Relaxed structures from a DFT study of AlCpI2 adsorbed on Al/Ni-terminated NiAl(110)

They can include metastable forms and reference structures, such as a clean host or a free molecule. Learned potentials proposed many of the starting structures, and made any amorphous part.

A slab (Al33C5H5I2Ni32), relaxed in rev-vdW-DF2 with the first 32 atoms held:
77
Lattice="9.9787 0 0 -3.3262 9.408 0 0 0 25" pbc="T T F"
Ni 0 0 6
Al 2.495 0 6
Ni 4.989 0 6
Al 7.484 0 6
Al -0.832 2.352 6
Ni 1.663 2.352 6
Al 4.158 2.352 6
Ni 6.652 2.352 6
Ni -1.663 4.704 6
Al 0.832 4.704 6
Ni 3.326 4.704 6
Al 5.821 4.704 6
Al -2.495 7.056 6
Ni 0 7.056 6
Al 2.495 7.056 6
Ni 4.989 7.056 6
Al 0.832 1.176 8.037
Ni 3.326 1.176 8.037
Al 5.821 1.176 8.037
Ni 8.316 1.176 8.037
Ni 0 3.528 8.037
Al 2.495 3.528 8.037
Ni 4.989 3.528 8.037
Al 7.484 3.528 8.037
Al -0.832 5.88 8.037
Ni 1.663 5.88 8.037
Al 4.158 5.88 8.037
Ni 6.653 5.88 8.037
Ni -1.663 8.232 8.037
Al 0.832 8.232 8.037
Ni 3.326 8.232 8.037
Al 5.821 8.232 8.037
Ni 6.66 2.343 10.04
Al 5.822 4.705 10.034
Ni 4.979 7.063 10.033
Al 4.154 9.406 10.034
Al 2.491 0.001 10.051
Ni 4.988 0.011 10.058
Ni 1.653 2.352 10.09
Al 4.15 2.357 10.054
Al 9.14 2.355 10.067
Ni -1.654 4.683 10.058
Al 0.833 4.706 10.07
Ni 3.319 4.728 10.06
Al -2.489 7.052 10.053
Ni 0.008 7.06 10.083
Al 2.5 7.057 10.071
Ni 6.647 9.4 10.059
Ni 8.27 1.127 12.037
Ni 3.301 1.183 12.019
Ni -0.026 3.515 12.035
Ni 5.003 3.58 11.974
Ni 6.639 5.833 11.976
Ni 1.677 5.903 12.039
Ni -1.638 8.22 12.02
Al 0.744 1.19 12.098
Al 5.762 1.245 12.093
Al 2.56 3.521 12.095
Al -0.895 5.89 12.093
Al 0.908 8.223 12.098
Al 5.87 8.164 12.081
Ni 3.366 8.29 12.052
Al 7.462 3.506 12.172
Al 4.179 5.909 12.166
Al 7.497 0.018 13.99
I 2.393 0.063 14.324
I 0.901 4.645 14.315
H 9.486 1.254 15.794
H 5.995 7.964 15.799
C 6.339 0.094 15.911
H 5.253 0.162 15.9
C 8.571 0.671 15.861
C 7.248 1.194 15.892
H 6.975 2.246 15.861
H 3.373 7.29 15.853
C 3.776 8.3 15.892
C 5.156 8.656 15.857

A slab (Al33C5H5I2Ni32), relaxed in rev-vdW-DF2 with the first 32 atoms held:
77
Lattice="9.9787 0 0 -3.3262 9.408 0 0 0 25" pbc="T T F"
Ni 0 0 6
Al 2.495 0 6
Ni 4.989 0 6
Al 7.484 0 6
Al -0.832 2.352 6
Ni 1.663 2.352 6
Al 4.158 2.352 6
Ni 6.652 2.352 6
Ni -1.663 4.704 6
Al 0.832 4.704 6
Ni 3.326 4.704 6
Al 5.821 4.704 6
Al -2.495 7.056 6
Ni 0 7.056 6
Al 2.495 7.056 6
Ni 4.989 7.056 6
Al 0.832 1.176 8.037
Ni 3.326 1.176 8.037
Al 5.821 1.176 8.037
Ni 8.316 1.176 8.037
Ni 0 3.528 8.037
Al 2.495 3.528 8.037
Ni 4.989 3.528 8.037
Al 7.484 3.528 8.037
Al -0.832 5.88 8.037
Ni 1.663 5.88 8.037
Al 4.158 5.88 8.037
Ni 6.653 5.88 8.037
Ni -1.663 8.232 8.037
Al 0.832 8.232 8.037
Ni 3.326 8.232 8.037
Al 5.821 8.232 8.037
Ni 1.669 2.351 10.046
Al 4.165 2.363 10.034
Al 0.83 4.699 10.041
Ni 3.319 4.711 10.017
Ni 8.311 4.706 10.047
Ni -0.007 7.035 10.016
Al 7.48 7.061 10.045
Al -0.845 9.402 10.045
Ni 9.958 0.012 10.061
Al -0.815 2.363 10.05
Ni 6.695 2.371 10.069
Al 5.816 4.71 10.051
Al 2.498 7.065 10.087
Ni 4.977 7.067 10.058
Ni 1.661 9.395 10.054
Al 4.138 9.391 10.07
Ni 3.32 1.185 11.939
Ni 8.345 1.17 11.991
Ni 0.012 3.543 11.977
Ni 4.988 3.528 11.963
Ni 1.631 5.844 11.965
Ni 6.655 5.894 11.964
Ni -1.676 8.232 11.974
Al 5.797 1.208 12.071
Al 4.154 5.859 12.137
Al 0.785 8.221 12.108
Ni 3.3 8.234 12.102
Al 0.834 1.19 12.225
Al 2.505 3.535 12.163
Al -0.836 5.881 12.166
Al 5.838 8.231 12.162
Al 7.492 3.539 12.255
Al 8.027 1.002 14.261
H -1.552 8.003 14.702
H 2.426 1.21 14.809
I 2.692 8.558 14.81
C -2.212 8.803 15.038
C 1.455 0.791 15.076
I 6.919 3.313 15.156
C 6.477 8.644 15.51
C 0.377 1.497 15.59
H 5.941 7.704 15.635
C 9.274 0.555 15.841
H 0.33 2.569 15.776
H 8.566 0.704 16.665

A slab (Al33C5H5I2Ni32), relaxed in rev-vdW-DF2 with the first 32 atoms held:
77
Lattice="9.9787 0 0 -3.3262 9.408 0 0 0 25" pbc="T T F"
Ni 0 0 6
Al 2.495 0 6
Ni 4.989 0 6
Al 7.484 0 6
Al -0.832 2.352 6
Ni 1.663 2.352 6
Al 4.158 2.352 6
Ni 6.652 2.352 6
Ni -1.663 4.704 6
Al 0.832 4.704 6
Ni 3.326 4.704 6
Al 5.821 4.704 6
Al -2.495 7.056 6
Ni 0 7.056 6
Al 2.495 7.056 6
Ni 4.989 7.056 6
Al 0.832 1.176 8.037
Ni 3.326 1.176 8.037
Al 5.821 1.176 8.037
Ni 8.316 1.176 8.037
Ni 0 3.528 8.037
Al 2.495 3.528 8.037
Ni 4.989 3.528 8.037
Al 7.484 3.528 8.037
Al -0.832 5.88 8.037
Ni 1.663 5.88 8.037
Al 4.158 5.88 8.037
Ni 6.653 5.88 8.037
Ni -1.663 8.232 8.037
Al 0.832 8.232 8.037
Ni 3.326 8.232 8.037
Al 5.821 8.232 8.037
Ni 1.67 2.351 10.046
Al 4.165 2.363 10.034
Al 0.831 4.699 10.041
Ni 3.32 4.71 10.018
Ni 8.311 4.705 10.047
Ni -0.006 7.035 10.015
Al 7.48 7.061 10.046
Al -0.845 9.401 10.045
Ni 9.959 0.012 10.06
Al -0.814 2.363 10.05
Ni 6.696 2.371 10.069
Al 5.817 4.709 10.051
Al 2.498 7.064 10.087
Ni 4.977 7.067 10.058
Ni 1.662 9.395 10.054
Al 4.139 9.39 10.07
Ni 3.321 1.185 11.939
Ni 8.347 1.17 11.99
Ni 0.013 3.543 11.977
Ni 4.989 3.528 11.963
Ni 1.631 5.843 11.965
Ni 6.655 5.892 11.964
Ni -1.676 8.231 11.974
Al 5.799 1.209 12.072
Al 4.154 5.859 12.138
Al 0.786 8.219 12.106
Ni 3.301 8.234 12.102
Al 0.836 1.19 12.225
Al 2.506 3.534 12.165
Al -0.835 5.88 12.165
Al 5.838 8.23 12.162
Al 7.493 3.538 12.257
Al 8.039 1.005 14.262
H -1.557 7.962 14.706
H 2.45 1.161 14.801
I 2.692 8.575 14.81
C -2.208 8.771 15.037
C 1.475 0.755 15.07
I 6.956 3.324 15.163
C 6.479 8.629 15.509
C 0.405 1.475 15.58
H 5.933 7.696 15.638
C 9.291 0.547 15.835
H 0.371 2.549 15.762
H 8.588 0.707 16.661

A slab (Al33C5H5I2Ni32), relaxed in rev-vdW-DF2 with the first 32 atoms held:
77
Lattice="9.9787 0 0 -3.3262 9.408 0 0 0 25" pbc="T T F"
Ni 0 0 6
Al 2.495 0 6
Ni 4.989 0 6
Al 7.484 0 6
Al -0.832 2.352 6
Ni 1.663 2.352 6
Al 4.158 2.352 6
Ni 6.652 2.352 6
Ni -1.663 4.704 6
Al 0.832 4.704 6
Ni 3.326 4.704 6
Al 5.821 4.704 6
Al -2.495 7.056 6
Ni 0 7.056 6
Al 2.495 7.056 6
Ni 4.989 7.056 6
Al 0.832 1.176 8.037
Ni 3.326 1.176 8.037
Al 5.821 1.176 8.037
Ni 8.316 1.176 8.037
Ni 0 3.528 8.037
Al 2.495 3.528 8.037
Ni 4.989 3.528 8.037
Al 7.484 3.528 8.037
Al -0.832 5.88 8.037
Ni 1.663 5.88 8.037
Al 4.158 5.88 8.037
Ni 6.653 5.88 8.037
Ni -1.663 8.232 8.037
Al 0.832 8.232 8.037
Ni 3.326 8.232 8.037
Al 5.821 8.232 8.037
Ni 4.979 0.001 10.019
Ni 9.954 0.015 10.049
Al 4.155 2.36 10.05
Al 5.807 4.713 10.035
Al 2.496 7.068 10.046
Ni 4.988 7.059 10.021
Al 7.477 7.062 10.04
Al -0.84 9.406 10.026
Al 7.473 0.002 10.069
Ni 1.643 2.371 10.072
Ni 6.662 2.352 10.052
Al 9.14 2.357 10.078
Ni -1.658 4.695 10.069
Al 0.819 4.707 10.059
Ni 3.3 4.716 10.092
Ni 0.009 7.057 10.059
Ni 3.307 1.155 11.949
Ni 8.274 1.144 12.018
Ni 0.017 3.579 12.038
Ni 4.98 3.557 11.966
Ni 1.638 5.922 12.013
Ni 6.638 5.901 11.969
Ni -1.68 8.241 11.956
Ni 3.299 8.231 11.99
Al 0.862 1.14 12.1
Al 5.78 1.172 12.131
Al 7.412 3.579 12.118
Al -0.86 5.925 12.145
Al 4.159 5.912 12.148
Al 2.513 3.517 12.186
Al 5.802 8.216 12.153
Al 0.817 8.252 12.165
Al 1.491 5.599 14.245
I 9.064 2.383 14.277
H -1.095 8.608 14.79
I 3.097 3.59 15.127
C -0.463 7.836 15.227
H -1.825 6.068 15.26
C -0.846 6.501 15.463
H 1.478 8.9 15.496
C 0.886 7.991 15.595
C 0.264 5.8 16.002
C 1.371 6.751 16.081
H 0.242 4.818 16.472
H 2.311 6.582 16.605

A slab (Al33C5H5I2Ni32), relaxed in rev-vdW-DF2 with the first 32 atoms held:
77
Lattice="9.9787 0 0 -3.3262 9.408 0 0 0 25" pbc="T T F"
Ni 0 0 6
Al 2.495 0 6
Ni 4.989 0 6
Al 7.484 0 6
Al -0.832 2.352 6
Ni 1.663 2.352 6
Al 4.158 2.352 6
Ni 6.652 2.352 6
Ni -1.663 4.704 6
Al 0.832 4.704 6
Ni 3.326 4.704 6
Al 5.821 4.704 6
Al -2.495 7.056 6
Ni 0 7.056 6
Al 2.495 7.056 6
Ni 4.989 7.056 6
Al 0.832 1.176 8.037
Ni 3.326 1.176 8.037
Al 5.821 1.176 8.037
Ni 8.316 1.176 8.037
Ni 0 3.528 8.037
Al 2.495 3.528 8.037
Ni 4.989 3.528 8.037
Al 7.484 3.528 8.037
Al -0.832 5.88 8.037
Ni 1.663 5.88 8.037
Al 4.158 5.88 8.037
Ni 6.653 5.88 8.037
Ni -1.663 8.232 8.037
Al 0.832 8.232 8.037
Ni 3.326 8.232 8.037
Al 5.821 8.232 8.037
Al -2.494 7.059 10.034
Ni -0.01 7.062 10.034
Al 2.495 7.054 10.034
Ni 5.001 7.051 10.04
Al 7.478 0.005 10.053
Ni 1.664 2.343 10.082
Al -0.833 2.354 10.051
Al 4.158 2.35 10.069
Ni 6.651 2.361 10.09
Ni -1.656 4.71 10.059
Al 0.838 4.699 10.054
Ni 3.35 4.702 10.059
Al 5.817 4.71 10.069
Al -0.83 9.403 10.069
Ni 1.639 9.407 10.059
Ni 6.643 9.404 10.058
Ni 3.311 1.153 12.037
Ni 8.302 1.194 12.018
Ni 0.021 3.505 12.022
Ni 4.994 3.555 12.035
Ni 1.705 5.908 11.976
Ni 6.687 5.941 12.042
Ni -1.7 8.177 12.048
Ni 3.284 8.201 11.974
Al 0.867 1.106 12.097
Al 5.851 1.115 12.094
Al 2.465 3.583 12.094
Al 7.443 3.606 12.099
Al -0.748 5.854 12.081
Al 5.739 8.262 12.093
Al 4.173 5.907 12.173
Al 0.814 8.202 12.165
Al -2.488 7.05 13.99
I 4.239 2.3 14.315
I 9.038 2.421 14.325
H 6.594 4.911 15.806
H -0.745 5.487 15.796
H -0.479 8.18 15.839
C 7.03 5.905 15.868
C -1.556 6.21 15.855
C 6.311 7.135 15.898
H 5.229 7.244 15.874
C -1.415 7.628 15.884
C -2.719 8.2 15.909
H -2.952 9.262 15.892

A slab (Al33C5H5I2Ni32), relaxed in rev-vdW-DF2 with the first 32 atoms held:
77
Lattice="9.9787 0 0 -3.3262 9.408 0 0 0 25" pbc="T T F"
Ni 0 0 6
Al 2.495 0 6
Ni 4.989 0 6
Al 7.484 0 6
Al -0.832 2.352 6
Ni 1.663 2.352 6
Al 4.158 2.352 6
Ni 6.652 2.352 6
Ni -1.663 4.704 6
Al 0.832 4.704 6
Ni 3.326 4.704 6
Al 5.821 4.704 6
Al -2.495 7.056 6
Ni 0 7.056 6
Al 2.495 7.056 6
Ni 4.989 7.056 6
Al 0.832 1.176 8.037
Ni 3.326 1.176 8.037
Al 5.821 1.176 8.037
Ni 8.316 1.176 8.037
Ni 0 3.528 8.037
Al 2.495 3.528 8.037
Ni 4.989 3.528 8.037
Al 7.484 3.528 8.037
Al -0.832 5.88 8.037
Ni 1.663 5.88 8.037
Al 4.158 5.88 8.037
Ni 6.653 5.88 8.037
Ni -1.663 8.232 8.037
Al 0.832 8.232 8.037
Ni 3.326 8.232 8.037
Al 5.821 8.232 8.037
Al 7.483 0.008 10.026
Al 9.138 2.359 10.041
Ni -1.664 4.708 10.018
Al 0.821 4.715 10.033
Ni 4.985 7.066 10.018
Al 7.474 7.053 10.047
Al 2.489 0.011 10.057
Ni 4.964 0.011 10.074
Ni 1.674 2.348 10.07
Al 4.149 2.353 10.084
Ni 6.627 2.369 10.051
Ni 3.332 4.692 10.051
Al 5.817 4.715 10.067
Ni -0.019 7.077 10.09
Al 2.488 7.054 10.05
Ni -3.324 9.403 10.059
Ni 8.299 1.187 11.956
Ni -0.021 3.544 11.967
Ni 5.008 3.583 12.014
Ni 1.635 5.874 11.966
Ni 6.647 5.909 11.989
Ni -1.709 8.249 12.011
Ni 3.343 8.256 11.95
Ni 3.271 1.126 12.055
Al 0.773 1.196 12.148
Al 5.863 1.157 12.102
Al 2.429 3.576 12.114
Al 7.496 3.555 12.146
Al 4.15 5.92 12.133
Al -0.862 5.875 12.152
Al 0.856 8.209 12.181
Al 5.8 8.237 12.164
Al -1.401 8.61 14.225
I 4.163 2.405 14.274
H 8.28 0.897 14.737
I 0.953 7.631 15.142
C 9.186 0.485 15.181
H 0.562 2.258 15.233
C 0.395 1.199 15.428
H 5.326 7.743 15.442
C 6.053 8.547 15.547
C 1.354 0.302 15.974
C -2.608 8.398 16.045
H 2.285 0.578 16.468
H -2.204 7.528 16.561
